Relaxed structures from a DFT study of Si(nPr)(OMe)3 adsorbed on amorphous HfO2 with 6.7 OH per nm²

They can include metastable forms and reference structures, such as a clean host or a free molecule. Learned potentials proposed many of the starting structures, and made any amorphous part.

A slab (C6H44Hf56O129Si), relaxed in r2SCAN+rVV10 with the first 98 atoms held:
236
Lattice="15.2472 0 0 -0.319 15.6743 0 0 0 37" pbc="T T F"
H 7.604 2.005 5
H -0.179 9.842 5
O 8.225 2.324 5.655
O 0.442 10.161 5.655
H 1.45 0.731 6.021
H 4.524 0.803 6.006
H 8.914 8.568 6.021
H 11.988 8.641 6.006
O 8.821 7.727 6.479
O 1.038 15.564 6.479
O 3.826 1.022 6.627
O 11.291 8.86 6.627
H 10.919 1.131 6.691
H 3.136 8.968 6.691
O 7.547 5.319 6.869
O -0.236 13.156 6.869
O 5.129 7.232 7.066
O 12.593 15.069 7.066
Hf 7.816 3.453 7.209
H 10.625 4.383 7.22
Hf 0.033 11.29 7.209
H 2.842 12.22 7.22
O 5.897 3.012 7.3
O 10.089 3.586 7.311
O 13.361 10.85 7.3
O 2.306 11.423 7.311
O 10.721 0.922 7.61
Hf 7.031 7.106 7.559
O 2.938 8.759 7.61
Hf 14.495 14.944 7.559
O 2.511 3.734 7.75
O 9.975 11.571 7.75
O 11.856 6.194 7.916
Hf 10.344 7.409 7.914
O 4.073 14.031 7.916
Hf 2.561 15.247 7.914
Hf 4.123 2.649 7.981
H 1.353 7.215 7.958
Hf 11.587 10.486 7.981
H 8.817 15.052 7.958
O 14.827 1.235 8.287
O 7.044 9.072 8.287
O 0.89 6.638 8.578
O 8.354 14.475 8.578
O 14.596 4.25 8.751
Hf 4.214 7.455 8.782
O 6.813 12.088 8.751
Hf 11.678 15.292 8.782
O 8.764 6.704 8.932
O 0.981 14.541 8.932
Hf 10.463 2.474 9.042
Hf 2.68 10.312 9.042
O 3.262 1.059 9.13
O 8.433 2.797 9.117
Hf 1.417 4.688 9.109
O 10.726 8.896 9.13
O 0.65 10.634 9.117
Hf 8.881 12.526 9.109
Hf 13.088 5.505 9.356
O 3.423 5.713 9.389
O 6.07 6.754 9.431
Hf 5.305 13.342 9.356
O 10.887 13.55 9.389
O 13.534 14.591 9.431
O 11.571 4.074 9.567
O 3.788 11.911 9.567
O 12.37 1.489 9.836
Hf 14.381 2.308 9.78
O 4.587 9.326 9.836
Hf 6.598 10.145 9.78
O 4.514 3.097 9.872
O 11.978 10.934 9.872
O 10.217 0.44 9.973
O 13.995 7.212 9.951
O 2.434 8.277 9.973
O 6.212 15.049 9.951
O 1.076 2.909 10.215
O 8.54 10.746 10.215
O 6.831 4.718 10.661
Hf 7.788 6.702 10.7
Hf 0.68 7.495 10.69
O 14.295 12.555 10.661
Hf 0.005 14.54 10.7
Hf 8.144 15.332 10.69
Hf 4.758 4.939 10.828
Hf 12.222 12.776 10.828
Hf 2.804 2.056 10.92
Hf 10.268 9.893 10.92
O 0.854 5.526 10.956
O 8.318 13.363 10.956
O 11.955 6.266 11.061
O 4.172 14.104 11.061
O 10.081 2.694 11.168
Hf 8.046 3.218 11.179
O 13.575 4.257 11.203
O 2.298 10.531 11.168
Hf 0.263 11.055 11.179
O 5.792 12.095 11.203
O 1.738 0.35 11.338
O 14.597 0.887 11.261
O 7.277 1.348 11.33
O 9.204 8.186 11.336
O 6.815 8.724 11.265
O 14.75 9.18 11.334
O 1.406 13.025 11.547
O 3.047 4.081 11.59
Hf 11.308 4.392 11.636
O 9.192 5.187 11.55
O 10.512 11.918 11.595
Hf 3.527 12.227 11.633
Hf 11.374 0.891 11.744
O 4.596 6.867 11.778
Hf 13.142 7.8 11.769
Hf 3.585 8.72 11.754
O 12.05 14.703 11.789
Hf 5.359 15.639 11.765
O 4.216 1.244 12.159
O 11.685 9.085 12.159
O 9.629 0.076 12.467
O 12.136 2.625 12.489
O 1.858 7.873 12.488
O 4.35 10.46 12.487
Hf 14.96 4.731 12.601
O 14.538 6.726 12.609
Hf 7.171 12.57 12.609
O 6.762 14.572 12.606
O 7.355 6.661 12.727
O 14.809 14.499 12.727
O 5.159 4.56 12.91
O 12.613 12.406 12.919
Hf 0.572 0.934 12.989
Hf 8.042 8.771 12.991
O 2.186 2.281 13.235
O 7.887 3.571 13.248
O 9.652 10.114 13.231
O 0.096 11.415 13.242
O 14.928 2.767 13.254
O 7.151 10.607 13.254
O 10.703 4.81 13.531
O 2.91 12.647 13.526
Hf 3.084 4.228 13.573
Hf 10.543 12.052 13.581
Hf 5.48 6.699 13.734
O 11.812 0.542 13.835
O 1.389 5.273 13.785
Hf 8.749 5.514 13.759
O 4.055 8.373 13.832
O 8.851 13.113 13.803
Hf 0.951 13.347 13.756
Hf 12.934 14.525 13.75
H 14.99 7.13 13.934
H 7.216 14.991 13.924
O 5.938 1.402 14.017
O 13.413 9.235 14.018
Hf 13.129 2.317 14.143
O 13.42 4.495 14.102
O 9.445 7.587 14.068
Hf 5.349 10.153 14.136
O 5.636 12.338 14.092
O 1.659 15.429 14.071
Hf 3.67 1.028 14.159
Hf 11.138 8.862 14.161
O 12.234 7.086 14.293
O 4.46 14.923 14.301
O 14.248 0.58 14.39
Hf 6.189 3.434 14.372
Hf 2.178 7.298 14.42
O 6.479 8.422 14.402
Hf 13.648 11.264 14.376
Hf 9.657 15.129 14.375
O 3.755 5.959 14.59
O 11.197 13.784 14.622
O 4.102 3.042 14.83
O 11.57 10.866 14.822
O 7.587 15.246 14.844
O 6.817 5.374 14.863
O 0.108 7.372 14.859
O 14.277 13.214 14.86
Hf 11.888 5.285 15.097
Hf 4.092 13.104 15.082
O 11.954 3.114 15.686
H 1.295 3.376 15.705
O 9.779 5.329 15.712
O 2.218 8.882 15.682
O 4.174 10.94 15.678
O 1.983 13.16 15.705
Hf 6.257 0.322 15.796
H 15.114 4.36 15.808
Hf 13.73 8.168 15.812
H 3.396 10.354 15.842
O 10.096 0.686 15.952
H 11.224 2.527 15.964
O 4.193 0.864 16.247
O 6.639 2.458 16.182
O 11.66 8.684 16.248
O 14.114 10.31 16.175
H 1.454 8.942 16.273
C 0.562 3.772 16.416
H 9.398 5.813 16.449
H 1.597 13.632 16.447
H 9.322 0.75 16.53
H 1.205 1.025 16.51
H 14.282 2.22 16.498
H 4.132 1.755 16.61
O 13.069 6.215 16.605
H 11.59 9.559 16.648
O 5.215 14.073 16.612
O 2.146 6.161 16.852
H 7.155 2.619 16.975
H 3.929 7.181 17.047
H 14.571 10.491 16.999
C 15.1 2.601 17.121
H 3.872 3.914 17.303
H 13.582 5.864 17.343
C 0.779 1.435 17.43
O 7.377 0.417 17.488
O 14.859 8.291 17.478
H 5.483 13.811 17.493
Si 1.334 4.934 17.613
C 3.059 6.941 17.657
H 0.238 0.627 17.926
H -0.133 7.462 17.9
H 14.602 2.946 18.034
H 2.573 7.864 17.967
H 7.372 15.321 17.965
H 1.6 1.74 18.081
C 3.625 3.738 18.357
O 0.104 5.565 18.515
H 3.38 6.373 18.531
H 3.666 2.666 18.564
O 2.332 4.231 18.7
H 4.375 4.235 18.976
C 0.127 5.742 19.934
H 14.514 6.354 20.204
H 1.04 6.25 20.252
H 0.066 4.777 20.438
